Relaxed surfaces of Co4PtGa5 (R-3m)

Miller indices refer to the conventional cell with roughly a = 4.1 Å, c = 55.2 Å. A slab's termination, or an adsorbate's site, needn't be the most stable one. Unless it was free, the lattice is the bulk crystal's, which may come from another functional.

A (0001) slab (8 Co, 10 Ga and 2 Pt atoms, net moment 4.4 μB), relaxed in r2SCAN with the first 9 atoms held:
20
Lattice="4.0708 0 0 -2.0354 3.5254 0 0 0 31.2195" pbc="T T F"
Co 2.035 1.175 11.601
Ga 0 0 12.345
Co 0 2.35 13.344
Ga 2.035 1.175 14.067
Pt 0 0 14.994
Ga 0 2.35 16.091
Ga 0 0 17.557
Co 0 2.35 18.488
Ga 2.035 1.175 19.148
Ga 0 0 7.144
Pt 0 2.35 8.088
Ga 2.035 1.175 9.118
Co 0 0 9.895
Ga 0 2.35 10.804
Co 0 0 20.017
Co 0 2.35 20.879
Co 2.035 1.175 21.601
Ga 0 0 22.481
Co 0 2.35 23.288
Ga 2.035 1.175 24.17

A (1 0 -1 10) slab (32 Co, 40 Ga and 8 Pt atoms, net moment 13.2 μB), relaxed in r2SCAN with the first 36 atoms held:
80
Lattice="4.0708 0 0 0 21.8878 0 0 0 28.2349" pbc="T T F"
Ga 2.035 0.689 11.552
Co 0 11.584 11.584
Pt 2.035 17.81 11.8
Ga 0 6.768 11.863
Ga 2.035 13.058 12.039
Co 0 2.074 12.064
Ga 0 19.367 12.202
Co 2.035 3.373 12.63
Co 0 14.317 12.63
Ga 0 9.266 13.058
Co 0 4.672 13.197
Ga 2.035 15.576 13.222
Ga 0 21.866 13.398
Pt 2.035 10.823 13.461
Ga 2.035 6.056 13.708
Co 0 17.05 13.677
Co 2.035 1.394 13.889
Ga 0 12.236 13.955
Co 0 7.244 14.345
Ga 2.035 18.29 14.28
Ga 0 2.582 14.526
Co 2.035 13.476 14.558
Ga 2.035 8.66 14.837
Pt 0 19.703 14.774
Co 2.035 3.966 15.038
Ga 0 14.95 15.013
Ga 2.035 21.26 15.176
Co 0 5.266 15.605
Co 2.035 16.209 15.605
Ga 2.035 11.159 16.033
Co 2.035 6.565 16.171
Ga 0 17.468 16.196
Ga 2.035 1.871 16.372
Pt 0 12.716 16.435
Ga 0 7.949 16.683
Co 2.035 18.942 16.651
Ga 0 5.67 7.323
Pt 2.035 7.184 7.593
Ga 0 8.64 7.75
Ga 2.035 2.237 7.921
Co 0 3.519 8.429
Co 2.035 9.788 8.592
Ga 2.035 4.915 8.881
Ga 0 11.275 8.958
Co 2.035 0.222 9.333
Co 0 1.557 9.636
Co 2.035 12.412 9.707
Ga 2.035 7.413 10.103
Ga 0 13.778 10.138
Co 2.035 2.833 10.306
Ga 2.035 19.921 10.435
Pt 0 8.938 10.469
Co 0 21.364 10.673
Ga 0 4.182 10.753
Co 2.035 15.08 10.781
Ga 2.035 10.359 10.971
Ga 0 16.417 11.111
Co 2.035 5.388 11.368
Co 0 3.25 16.867
Ga 2.035 14.109 17.123
Ga 0 20.167 17.264
Ga 2.035 4.456 17.482
Co 0 15.446 17.454
Co 2.035 9.162 17.561
Ga 0 10.605 17.8
Pt 2.035 21.588 17.766
Co 0 5.805 17.928
Ga 0 1.225 18.132
Ga 2.035 16.748 18.097
Co 0 18.114 18.528
Co 2.035 7.081 18.598
Co 0 8.417 18.902
Ga 2.035 19.251 19.277
Ga 0 3.724 19.353
Co 0 20.738 19.643
Co 2.035 5.12 19.806
Ga 0 6.401 20.314
Ga 2.035 -0.002 20.485
Pt 0 1.455 20.642
Ga 2.035 2.969 20.912

A (10-17) slab (32 Co, 40 Ga and 8 Pt atoms, net moment 14.7 μB), relaxed in r2SCAN with the first 31 atoms held:
80
Lattice="4.0708 0 0 -2.0354 20.215 0 0 0 27.7405" pbc="T T F"
Ga 2.035 17.07 11.42
Co 2.035 5.319 11.509
Ga 0 13.658 11.654
Ga 2.035 9.992 12
Co 0 18.461 12.087
Co 0 6.521 12.26
Co 2.035 14.796 12.433
Ga 2.035 3.05 12.52
Ga 2.035 19.599 12.867
Co 2.035 7.723 13.011
Ga 0 16.187 13.1
Co 0 4.379 13.214
Pt 2.035 0.709 13.563
Ga 2.035 12.287 13.551
Ga 0 9.017 13.721
Co 2.035 17.346 13.87
Ga 2.035 5.46 14.019
Ga 0 2.189 14.19
Pt 0 13.768 14.178
Co 2.035 10.098 14.526
Ga 0 18.504 14.641
Co 0 6.754 14.729
Ga 2.035 15.093 14.874
Ga 0 11.426 15.221
Co 2.035 19.895 15.308
Co 2.035 7.956 15.48
Ga 0 4.485 15.74
Co 0 16.231 15.653
Ga 2.035 0.818 16.087
Co 0 9.157 16.232
Ga 2.035 17.622 16.32
Ga 2.035 9.44 7.274
Ga 0 6.061 7.464
Co 2.035 14.669 7.637
Pt 0 10.886 7.796
Ga 0 15.866 8.1
Co 2.035 7.236 8.161
Ga 2.035 12.286 8.174
Co 0 3.872 8.644
Ga 0 8.532 8.811
Co 2.035 16.905 8.974
Co 2.035 5.129 9.051
Co 0 13.462 9.052
Ga 0 1.545 9.339
Ga 0 18.214 9.358
Co 2.035 2.937 9.826
Co 0 6.281 9.909
Ga 2.035 14.729 10.002
Pt 2.035 19.41 10.247
Ga 0 10.875 10.317
Ga 2.035 7.596 10.529
Co 0 15.899 10.692
Ga 2.035 0.682 10.928
Ga 0 3.997 10.933
Pt 2.035 12.324 10.877
Co 0 8.695 11.317
Co 2.035 5.781 16.422
Pt 0 2.134 16.811
Ga 2.035 10.456 16.813
Ga 0 13.774 16.826
Co 0 18.814 17.042
Ga 0 6.873 17.213
Ga 2.035 3.584 17.384
Pt 2.035 15.25 17.47
Co 2.035 8.16 17.839
Co 0 11.507 17.915
Ga 2.035 19.976 17.946
Ga 0 16.486 18.338
Ga 2.035 12.897 18.397
Co 2.035 1.082 18.523
Co 0 9.314 18.692
Co 2.035 17.746 18.77
Ga 2.035 5.883 18.941
Co 2.035 10.564 19.106
Ga 0 2.026 19.54
Ga 0 19.042 19.523
Co 0 7.196 19.593
Pt 2.035 3.474 19.9
Ga 2.035 8.366 20.289
Ga 0 4.93 20.423
